Relaxed structures from a DFT study of acetylacetone (enol) adsorbed on Si0.5Ge0.5(100)-(2×1), with one H on each dimer atom

They can include metastable forms and reference structures, such as a clean host or a free molecule. Learned potentials proposed many of the starting structures, and made any amorphous part.

A slab (C5Ge28H32O2Si28), relaxed in r2SCAN+rVV10 with the first 32 atoms held:
95
Lattice="11.0667 0 0 0 11.0667 0 0 0 32" pbc="T T F"
H 3.598 0.842 5.015
H 9.121 0.841 5.006
H 4.704 1.916 5.021
H 10.257 1.954 5.036
H 0.807 3.582 5.037
H 6.372 3.599 5.017
H 1.93 4.685 5.029
H 7.483 4.721 5.046
H 9.133 6.326 5.044
H 3.584 6.371 5
H 4.724 7.489 5.036
H 10.237 7.505 5.044
H 0.831 9.102 5.049
H 6.342 9.119 5.042
H 1.928 10.234 5.017
H 7.467 10.225 5.018
Ge 2.767 0 5.959
Ge 8.3 0 5.959
Si 0 2.767 5.959
Ge 5.533 2.767 5.959
Ge 2.767 5.533 5.959
Si 8.3 5.533 5.959
Si 0 8.3 5.959
Si 5.533 8.3 5.959
Si 1.383 1.383 7.343
Ge 6.917 1.383 7.343
Si 4.15 4.15 7.343
Ge 9.683 4.15 7.343
Si 1.383 6.917 7.343
Si 6.917 6.917 7.343
Ge 4.15 9.683 7.343
Ge 9.683 9.683 7.343
Si 2.723 2.808 8.677
Si 0.051 5.511 8.706
Ge 5.531 5.532 8.72
Ge 2.751 8.276 8.741
Si 8.259 8.302 8.687
Si 5.548 11.048 8.713
Ge 0 0.047 8.759
Ge 8.335 2.742 8.786
Ge 4.118 1.385 9.986
Ge 9.666 6.901 9.987
Si 1.367 4.128 10.143
Si 6.932 4.162 10.057
Si 1.394 9.7 10.055
Si 9.728 1.411 10.227
Ge 4.145 6.901 10.22
Ge 6.904 9.665 10.163
Ge 5.53 2.782 11.365
Si 8.278 5.543 11.354
Ge 11.059 8.319 11.365
Si 2.766 11.056 11.355
Ge 8.35 0.001 11.61
Si 0.045 2.772 11.601
Ge 2.717 5.481 11.645
Si 5.523 8.291 11.616
Si 1.473 1.286 12.841
Si 6.967 6.837 12.822
Si 4.081 9.754 12.816
Ge 6.846 1.435 12.906
Ge 9.631 4.255 12.866
Si 9.778 9.624 12.888
Ge 4.219 4.059 12.973
Ge 1.269 6.979 12.956
Si 5.04 0.408 14.073
Ge 7.775 3.321 14.148
Si 6.065 5.072 14.106
Si 10.461 6.107 14.144
Ge 8.75 7.826 14.082
Ge 2.262 8.878 14.118
Si 0.507 10.589 14.065
Ge 3.317 2.115 14.152
H 1.008 3.787 15.213
O 2.112 4.887 15.374
H 5.752 5.486 15.507
H 8.322 8.201 15.512
H 0.16 10.98 15.465
H 5.398 11.057 15.463
H 2.973 2.351 15.629
H 8.161 2.979 15.599
O 0.337 3.12 15.591
H 10.689 5.783 15.579
H 2.663 8.571 15.572
H 3.648 6.483 16.521
C 2.174 4.945 16.624
C 0.457 3.238 16.898
C 3.139 5.89 17.275
H 10.823 1.308 17.407
H 9.591 2.557 17.421
C 1.347 4.124 17.453
C 10.632 2.348 17.681
H 3.875 5.327 17.855
H 2.614 6.547 17.972
H 1.422 4.197 18.528
H 10.777 2.479 18.75

A slab (C5Ge28H32O2Si28), relaxed in r2SCAN+rVV10 with the first 32 atoms held:
95
Lattice="11.0667 0 0 0 11.0667 0 0 0 32" pbc="T T F"
H 3.598 0.842 5.015
H 9.121 0.841 5.006
H 4.704 1.916 5.021
H 10.257 1.954 5.036
H 0.807 3.582 5.037
H 6.372 3.599 5.017
H 1.93 4.685 5.029
H 7.483 4.721 5.046
H 9.133 6.326 5.044
H 3.584 6.371 5
H 4.724 7.489 5.036
H 10.237 7.505 5.044
H 0.831 9.102 5.049
H 6.342 9.119 5.042
H 1.928 10.234 5.017
H 7.467 10.225 5.018
Ge 2.767 0 5.959
Ge 8.3 0 5.959
Si 0 2.767 5.959
Ge 5.533 2.767 5.959
Ge 2.767 5.533 5.959
Si 8.3 5.533 5.959
Si 0 8.3 5.959
Si 5.533 8.3 5.959
Si 1.383 1.383 7.343
Ge 6.917 1.383 7.343
Si 4.15 4.15 7.343
Ge 9.683 4.15 7.343
Si 1.383 6.917 7.343
Si 6.917 6.917 7.343
Ge 4.15 9.683 7.343
Ge 9.683 9.683 7.343
Si 2.723 2.807 8.678
Si 0.051 5.511 8.705
Ge 5.532 5.532 8.719
Ge 2.751 8.277 8.741
Si 8.259 8.302 8.687
Si 5.548 11.048 8.713
Ge 0 0.048 8.76
Ge 8.336 2.742 8.786
Ge 4.117 1.383 9.986
Ge 9.664 6.9 9.987
Si 1.365 4.126 10.143
Si 6.936 4.165 10.057
Si 1.397 9.704 10.056
Si 9.732 1.414 10.229
Ge 4.149 6.906 10.218
Ge 6.908 9.668 10.164
Ge 5.536 2.777 11.359
Si 8.282 5.541 11.358
Ge 11.056 8.324 11.36
Si 2.763 11.061 11.361
Ge 8.355 0.005 11.611
Si 0.046 2.774 11.61
Ge 2.719 5.482 11.635
Si 5.527 8.296 11.616
Si 6.971 6.842 12.822
Si 4.085 9.758 12.815
Si 1.473 1.292 12.854
Ge 6.851 1.439 12.909
Ge 9.634 4.255 12.877
Ge 1.268 6.984 12.943
Si 9.783 9.628 12.89
Ge 4.225 4.058 12.959
Si 5.046 0.413 14.073
Si 6.06 5.08 14.101
Si 10.464 6.111 14.142
Ge 8.754 7.831 14.083
Ge 2.269 8.872 14.112
Si 0.515 10.586 14.07
Ge 3.323 2.119 14.153
Ge 7.771 3.33 14.153
H 1.604 4.372 15.211
O 0.506 3.278 15.402
H 5.731 5.497 15.498
H 8.327 8.205 15.513
H 0.173 10.963 15.474
H 5.402 11.061 15.463
H 3.006 2.383 15.631
H 8.144 2.995 15.608
O 2.277 5.05 15.567
H 10.723 5.811 15.578
H 2.674 8.549 15.563
H 9.997 1.753 16.605
C 0.463 3.238 16.654
C 2.172 4.96 16.878
C 10.603 2.278 17.338
H 2.868 6.902 17.338
H 4.109 5.664 17.353
C 1.291 4.082 17.459
C 3.072 5.869 17.628
H 0.117 1.553 17.914
H 9.958 2.808 18.043
H 1.229 4.029 18.536
H 2.948 5.758 18.703

A slab (C5Ge28H32O2Si28), relaxed in r2SCAN+rVV10 with the first 32 atoms held:
95
Lattice="11.0667 0 0 0 11.0667 0 0 0 32" pbc="T T F"
H 3.598 0.842 5.015
H 9.121 0.841 5.006
H 4.704 1.916 5.021
H 10.257 1.954 5.036
H 0.807 3.582 5.037
H 6.372 3.599 5.017
H 1.93 4.685 5.029
H 7.483 4.721 5.046
H 9.133 6.326 5.044
H 3.584 6.371 5
H 4.724 7.489 5.036
H 10.237 7.505 5.044
H 0.831 9.102 5.049
H 6.342 9.119 5.042
H 1.928 10.234 5.017
H 7.467 10.225 5.018
Ge 2.767 0 5.959
Ge 8.3 0 5.959
Si 0 2.767 5.959
Ge 5.533 2.767 5.959
Ge 2.767 5.533 5.959
Si 8.3 5.533 5.959
Si 0 8.3 5.959
Si 5.533 8.3 5.959
Si 1.383 1.383 7.343
Ge 6.917 1.383 7.343
Si 4.15 4.15 7.343
Ge 9.683 4.15 7.343
Si 1.383 6.917 7.343
Si 6.917 6.917 7.343
Ge 4.15 9.683 7.343
Ge 9.683 9.683 7.343
Si 2.724 2.807 8.677
Si 0.051 5.511 8.705
Ge 5.531 5.531 8.72
Ge 2.752 8.276 8.741
Si 8.259 8.302 8.687
Si 5.548 11.047 8.713
Ge 0 0.047 8.759
Ge 8.335 2.742 8.786
Ge 4.119 1.385 9.986
Ge 9.667 6.901 9.987
Si 1.369 4.129 10.143
Si 6.934 4.163 10.057
Si 1.395 9.701 10.055
Si 9.729 1.411 10.227
Ge 4.146 6.902 10.22
Ge 6.905 9.665 10.163
Ge 5.532 2.782 11.364
Si 8.28 5.543 11.354
Ge 11.06 8.319 11.365
Si 2.767 11.057 11.356
Ge 8.352 0.001 11.609
Si 0.046 2.773 11.601
Ge 2.719 5.481 11.644
Si 5.524 8.292 11.616
Si 1.475 1.287 12.842
Si 6.969 6.837 12.823
Si 4.082 9.754 12.816
Ge 6.848 1.435 12.905
Ge 9.634 4.255 12.867
Si 9.779 9.624 12.888
Ge 4.222 4.059 12.972
Ge 1.271 6.981 12.955
Si 5.043 0.409 14.073
Ge 7.778 3.32 14.148
Si 6.068 5.071 14.105
Si 10.464 6.108 14.144
Ge 8.752 7.827 14.083
Ge 2.263 8.879 14.118
Si 0.507 10.591 14.064
Ge 3.32 2.116 14.152
H 1.043 3.824 15.213
O 2.151 4.92 15.37
H 5.757 5.484 15.507
H 8.324 8.202 15.513
H 0.16 10.981 15.464
H 5.4 11.058 15.463
H 2.98 2.357 15.63
H 8.165 2.977 15.599
O 0.375 3.155 15.592
H 10.698 5.788 15.579
H 2.662 8.572 15.573
H 3.678 6.528 16.519
C 2.228 4.966 16.621
C 0.51 3.261 16.899
C 3.212 5.894 17.268
H 10.91 1.323 17.414
H 9.654 2.546 17.414
C 1.408 4.141 17.451
C 10.697 2.36 17.682
H 3.985 5.312 17.776
H 2.72 6.508 18.024
H 1.495 4.204 18.526
H 10.833 2.498 18.751

A slab (C5Ge28H32O2Si28), relaxed in r2SCAN+rVV10 with the first 32 atoms held:
95
Lattice="11.0667 0 0 0 11.0667 0 0 0 32" pbc="T T F"
H 3.598 0.842 5.015
H 9.121 0.841 5.006
H 4.704 1.916 5.021
H 10.257 1.954 5.036
H 0.807 3.582 5.037
H 6.372 3.599 5.017
H 1.93 4.685 5.029
H 7.483 4.721 5.046
H 9.133 6.326 5.044
H 3.584 6.371 5
H 4.724 7.489 5.036
H 10.237 7.505 5.044
H 0.831 9.102 5.049
H 6.342 9.119 5.042
H 1.928 10.234 5.017
H 7.467 10.225 5.018
Ge 2.767 0 5.959
Ge 8.3 0 5.959
Si 0 2.767 5.959
Ge 5.533 2.767 5.959
Ge 2.767 5.533 5.959
Si 8.3 5.533 5.959
Si 0 8.3 5.959
Si 5.533 8.3 5.959
Si 1.383 1.383 7.343
Ge 6.917 1.383 7.343
Si 4.15 4.15 7.343
Ge 9.683 4.15 7.343
Si 1.383 6.917 7.343
Si 6.917 6.917 7.343
Ge 4.15 9.683 7.343
Ge 9.683 9.683 7.343
Si 2.723 2.807 8.678
Si 0.05 5.511 8.705
Ge 5.531 5.531 8.719
Ge 2.751 8.277 8.741
Si 8.259 8.302 8.687
Si 5.548 11.048 8.713
Ge 0 0.047 8.76
Ge 8.335 2.742 8.786
Ge 4.116 1.382 9.986
Ge 9.663 6.899 9.987
Si 1.364 4.124 10.143
Si 6.934 4.163 10.057
Si 1.396 9.702 10.056
Si 9.731 1.413 10.229
Ge 4.148 6.904 10.219
Ge 6.907 9.667 10.164
Ge 5.534 2.777 11.36
Si 8.28 5.54 11.358
Ge 11.055 8.322 11.361
Si 2.763 11.059 11.36
Ge 8.354 0.004 11.612
Si 0.044 2.772 11.609
Ge 2.717 5.48 11.635
Si 5.527 8.295 11.615
Si 6.969 6.84 12.821
Si 4.084 9.755 12.814
Si 1.472 1.288 12.852
Ge 6.849 1.438 12.909
Ge 9.631 4.253 12.875
Ge 1.267 6.98 12.944
Si 9.782 9.626 12.892
Ge 4.222 4.056 12.961
Si 5.044 0.41 14.073
Si 6.057 5.079 14.101
Si 10.461 6.107 14.141
Ge 8.752 7.829 14.083
Ge 2.269 8.868 14.113
Si 0.516 10.582 14.07
Ge 3.321 2.115 14.152
Ge 7.768 3.331 14.153
H 1.55 4.315 15.212
O 0.448 3.22 15.39
H 5.727 5.497 15.498
H 8.325 8.202 15.514
H 0.178 10.957 15.475
H 5.401 11.059 15.463
H 2.996 2.372 15.63
H 8.14 2.999 15.608
O 2.223 4.988 15.578
H 10.715 5.801 15.576
H 2.675 8.544 15.563
H 9.947 1.669 16.573
C 0.396 3.172 16.642
C 2.111 4.886 16.888
C 10.522 2.217 17.314
H 4.047 5.577 17.378
H 2.812 6.822 17.368
C 1.224 4.006 17.457
C 3.01 5.785 17.65
H 0.019 1.515 17.933
H 9.846 2.76 17.978
H 1.156 3.943 18.533
H 2.88 5.665 18.723

A slab (C5Ge28H32O2Si28), relaxed in r2SCAN+rVV10 with the first 32 atoms held:
95
Lattice="11.0667 0 0 0 11.0667 0 0 0 32" pbc="T T F"
H 3.598 0.842 5.015
H 9.121 0.841 5.006
H 4.704 1.916 5.021
H 10.257 1.954 5.036
H 0.807 3.582 5.037
H 6.372 3.599 5.017
H 1.93 4.685 5.029
H 7.483 4.721 5.046
H 9.133 6.326 5.044
H 3.584 6.371 5
H 4.724 7.489 5.036
H 10.237 7.505 5.044
H 0.831 9.102 5.049
H 6.342 9.119 5.042
H 1.928 10.234 5.017
H 7.467 10.225 5.018
Ge 2.767 0 5.959
Ge 8.3 0 5.959
Si 0 2.767 5.959
Ge 5.533 2.767 5.959
Ge 2.767 5.533 5.959
Si 8.3 5.533 5.959
Si 0 8.3 5.959
Si 5.533 8.3 5.959
Si 1.383 1.383 7.343
Ge 6.917 1.383 7.343
Si 4.15 4.15 7.343
Ge 9.683 4.15 7.343
Si 1.383 6.917 7.343
Si 6.917 6.917 7.343
Ge 4.15 9.683 7.343
Ge 9.683 9.683 7.343
Si 2.725 2.807 8.674
Si 0.046 5.513 8.703
Ge 5.534 5.534 8.722
Ge 2.757 8.277 8.74
Si 8.257 8.302 8.689
Si 5.55 11.046 8.713
Ge 11.064 0.046 8.761
Ge 8.333 2.743 8.787
Ge 4.119 1.383 9.983
Ge 9.659 6.897 9.991
Si 1.365 4.128 10.131
Si 6.935 4.165 10.063
Si 1.401 9.701 10.051
Si 9.715 1.401 10.229
Ge 4.165 6.921 10.224
Ge 6.905 9.665 10.169
Ge 5.544 2.766 11.361
Si 8.275 5.542 11.372
Ge 11.061 8.32 11.354
Si 2.772 11.055 11.355
Si 0.038 2.766 11.58
Ge 2.727 5.491 11.609
Si 5.538 8.309 11.647
Ge 8.338 11.06 11.631
Si 1.462 1.289 12.817
Si 4.086 9.781 12.843
Ge 6.833 1.434 12.938
Ge 4.219 4.065 12.93
Ge 9.631 4.231 12.859
Si 6.987 6.847 12.866
Ge 1.29 6.985 12.926
Si 9.795 9.616 12.891
Si 4.997 0.461 14.124
Ge 3.256 2.175 14.147
Si 6.04 5.064 14.109
Si 10.527 6.05 14.134
Ge 8.819 7.802 14.108
Ge 2.269 8.876 14.123
Si 0.515 10.593 14.065
Ge 7.781 3.315 14.168
H 5.345 0.041 15.513
H 10.861 5.664 15.537
H 8.422 8.22 15.535
H 0.16 11.001 15.457
H 2.807 2.53 15.57
H 8.216 2.948 15.593
O 5.469 5.467 15.62
H 2.661 8.534 15.57
H 7.215 6.422 16.202
H 4.881 3.945 16.441
C 6.337 5.962 16.678
H 5.304 7.856 16.727
O 5.162 3.208 17.011
C 5.57 7.048 17.411
C 6.811 4.848 17.56
C 6.268 3.628 17.684
H 4.659 6.631 17.843
H 7.104 1.692 17.919
H 7.698 5.061 18.146
H 6.179 7.455 18.219
C 6.822 2.546 18.541
H 7.694 2.886 19.094
H 6.063 2.195 19.243

A slab (C5Ge28H32O2Si28), relaxed in r2SCAN+rVV10 with the first 32 atoms held:
95
Lattice="11.0667 0 0 0 11.0667 0 0 0 32" pbc="T T F"
H 3.598 0.842 5.015
H 9.121 0.841 5.006
H 4.704 1.916 5.021
H 10.257 1.954 5.036
H 0.807 3.582 5.037
H 6.372 3.599 5.017
H 1.93 4.685 5.029
H 7.483 4.721 5.046
H 9.133 6.326 5.044
H 3.584 6.371 5
H 4.724 7.489 5.036
H 10.237 7.505 5.044
H 0.831 9.102 5.049
H 6.342 9.119 5.042
H 1.928 10.234 5.017
H 7.467 10.225 5.018
Ge 2.767 0 5.959
Ge 8.3 0 5.959
Si 0 2.767 5.959
Ge 5.533 2.767 5.959
Ge 2.767 5.533 5.959
Si 8.3 5.533 5.959
Si 0 8.3 5.959
Si 5.533 8.3 5.959
Si 1.383 1.383 7.343
Ge 6.917 1.383 7.343
Si 4.15 4.15 7.343
Ge 9.683 4.15 7.343
Si 1.383 6.917 7.343
Si 6.917 6.917 7.343
Ge 4.15 9.683 7.343
Ge 9.683 9.683 7.343
Si 2.725 2.808 8.675
Si 0.049 5.514 8.702
Ge 5.534 5.533 8.722
Ge 2.755 8.276 8.741
Si 8.257 8.303 8.689
Si 5.547 11.05 8.713
Ge 11.064 0.045 8.76
Ge 8.332 2.74 8.787
Ge 4.121 1.39 9.987
Ge 9.664 6.898 9.989
Si 1.368 4.133 10.133
Si 6.934 4.162 10.062
Si 1.397 9.699 10.054
Si 9.714 1.398 10.229
Ge 4.162 6.916 10.223
Ge 6.901 9.667 10.166
Si 2.77 11.056 11.349
Ge 5.535 2.783 11.374
Si 8.28 5.539 11.362
Ge 11.056 8.321 11.363
Si 0.039 2.767 11.574
Ge 2.732 5.489 11.621
Si 5.535 8.305 11.639
Ge 8.335 11.056 11.63
Si 1.462 1.292 12.808
Si 6.986 6.84 12.846
Si 4.081 9.778 12.837
Ge 6.828 1.431 12.933
Ge 9.638 4.233 12.854
Ge 1.29 6.986 12.935
Si 9.775 9.607 12.901
Ge 4.223 4.081 12.968
Si 4.993 0.454 14.114
Ge 3.256 2.171 14.142
Si 6.092 5.053 14.12
Si 10.525 6.049 14.136
Ge 8.802 7.782 14.118
Ge 2.244 8.904 14.113
Si 0.492 10.611 14.053
Ge 7.795 3.301 14.165
H 4.468 6.955 14.979
H 0.155 11.019 15.449
H 5.343 0.036 15.503
H 10.858 5.656 15.538
H 8.396 8.161 15.55
H 2.813 2.485 15.572
H 8.197 2.968 15.612
H 2.614 8.608 15.575
O 5.765 5.49 15.689
C 4.707 6.466 15.938
H 2.534 6.296 16.276
H 6.141 8.002 16.441
C 3.476 5.795 16.463
C 5.272 7.511 16.884
H 5.303 4.343 17.034
H 4.514 8.264 17.102
C 3.461 4.699 17.24
H 2.112 3.089 17.613
O 4.566 3.979 17.556
H 1.35 4.696 17.576
H 5.567 7.038 17.822
C 2.237 4.142 17.877
H 2.335 4.19 18.964

A slab (C5Ge28H32O2Si28), relaxed in r2SCAN+rVV10 with the first 32 atoms held:
95
Lattice="11.0667 0 0 0 11.0667 0 0 0 32" pbc="T T F"
H 3.598 0.842 5.015
H 9.121 0.841 5.006
H 4.704 1.916 5.021
H 10.257 1.954 5.036
H 0.807 3.582 5.037
H 6.372 3.599 5.017
H 1.93 4.685 5.029
H 7.483 4.721 5.046
H 9.133 6.326 5.044
H 3.584 6.371 5
H 4.724 7.489 5.036
H 10.237 7.505 5.044
H 0.831 9.102 5.049
H 6.342 9.119 5.042
H 1.928 10.234 5.017
H 7.467 10.225 5.018
Ge 2.767 0 5.959
Ge 8.3 0 5.959
Si 0 2.767 5.959
Ge 5.533 2.767 5.959
Ge 2.767 5.533 5.959
Si 8.3 5.533 5.959
Si 0 8.3 5.959
Si 5.533 8.3 5.959
Si 1.383 1.383 7.343
Ge 6.917 1.383 7.343
Si 4.15 4.15 7.343
Ge 9.683 4.15 7.343
Si 1.383 6.917 7.343
Si 6.917 6.917 7.343
Ge 4.15 9.683 7.343
Ge 9.683 9.683 7.343
Si 2.723 2.806 8.675
Si 0.048 5.514 8.702
Ge 5.534 5.533 8.721
Ge 2.754 8.278 8.742
Si 8.258 8.304 8.689
Si 5.547 11.048 8.713
Ge 11.065 0.045 8.761
Ge 8.335 2.739 8.786
Ge 4.114 1.381 9.986
Ge 9.667 6.902 9.989
Si 1.361 4.127 10.133
Si 6.937 4.162 10.058
Si 1.398 9.703 10.057
Si 9.717 1.399 10.232
Ge 4.163 6.919 10.221
Ge 6.905 9.671 10.166
Ge 5.538 2.772 11.358
Si 8.283 5.541 11.358
Ge 11.058 8.326 11.367
Si 2.766 11.055 11.364
Si 0.037 2.763 11.586
Ge 2.725 5.488 11.607
Si 5.54 8.31 11.635
Ge 8.341 11.059 11.635
Si 1.455 1.289 12.834
Si 6.989 6.843 12.834
Si 4.089 9.773 12.839
Ge 6.827 1.438 12.933
Ge 4.218 4.069 12.93
Ge 9.631 4.236 12.862
Ge 1.291 6.98 12.928
Si 9.777 9.609 12.916
Si 4.997 0.457 14.114
Ge 3.264 2.178 14.146
Ge 7.746 3.347 14.149
Si 6.04 5.092 14.093
Si 10.527 6.05 14.138
Ge 8.797 7.776 14.118
Ge 2.287 8.857 14.127
Si 0.532 10.563 14.076
H 9.815 1.229 14.934
H 5.353 0.044 15.504
H 5.7 5.497 15.489
H 10.864 5.659 15.539
H 8.365 8.133 15.548
H 2.865 2.542 15.576
H 8.108 3.041 15.611
H 2.676 8.525 15.577
O 0.173 10.957 15.651
C 10.237 0.921 15.906
H 8.675 10.521 16.19
H 10.354 3.059 16.419
C 10.864 2.113 16.556
C 9.13 0.288 16.731
H 8.358 1.027 16.949
H 1.281 0.281 17.033
C 0.877 2.096 17.355
O 1.613 0.987 17.616
H 9.535 10.989 17.676
H 2.451 3.472 17.759
H 0.821 4.176 17.846
C 1.416 3.291 18.059
H 1.423 3.114 19.137
